Computed properties of GeZn2PAs (P4mm)

GeZn2PAs was derived from PbZn2PAs (P4mm; itself a randomly generated crystal) by replacing Pb by Ge.

We optimised the atoms and lattice with plane-wave PBE in VASP, keeping the symmetry. For comparison we relaxed it with the machine-learned potential PET-OMat-S.

Computing times, on virtual CPUs of a shared server
Method | k-points | One run
PBE (VASP) | 9×9×5 | 64 s on 1 CPU
LAK (VASP) | 9×9×5 | 6 min on 1 CPU
PET-OMat-S | n/a | under 1 s on 1 CPU
One run is the wall time to compute the 5-atom cell from scratch, at fixed geometry with those k-points, plus any analysis of its bands, orbitals and charges, which differs between methods.

A machine-learned potential finds that this structure, once disturbed, distorts and gains at least 95 meV per atom. The formation energy's elemental references include orthorhombic P.

The crystal is tetragonal (P4mm). Its primitive cell in extended XYZ format, in Å:
5
Lattice="4.0656 0 0 0 4.0656 0 0 0 6.2877" pbc="T T T"
P 0 0 5.328
Zn 2.033 0 3.641
Zn 0 2.033 3.641
As 2.033 2.033 2.218
Ge 2.033 2.033 5.923

At 0 K, PET-OMat-S finds it unstable, with imaginary vibration at the zone centre (down to 97i cm⁻¹). In PBE it is unstable against its elements.

Property | PBE | PET-OMat-S
Formation energy (eV/atom) | 0.103 | 0.102
Volume per atom (Å³) | 20.79 | 20.90

It has no band gap in PBE.